Relaxed crystal structures

Tb2CTe (P63/mmc), relaxed in r2SCAN:
{"group": "P6_3/mmc", "cell": {"a": 3.864, "c": 14.042}, "sites": [["Tb", "4f", "1/3", "2/3", 0.5938], ["C", "2a", 0, 0, 0], ["Te", "2c", "1/3", "2/3", 0.25]]}

Tb2CTe (R-3m), relaxed in r2SCAN:
{"group": "R-3m", "cell": {"a": 3.863, "c": 21}, "sites": [["C", "3a", 0, 0, 0], ["Te", "3b", 0, 0, 0.5], ["Tb", "6c", 0, 0, 0.2704]]}
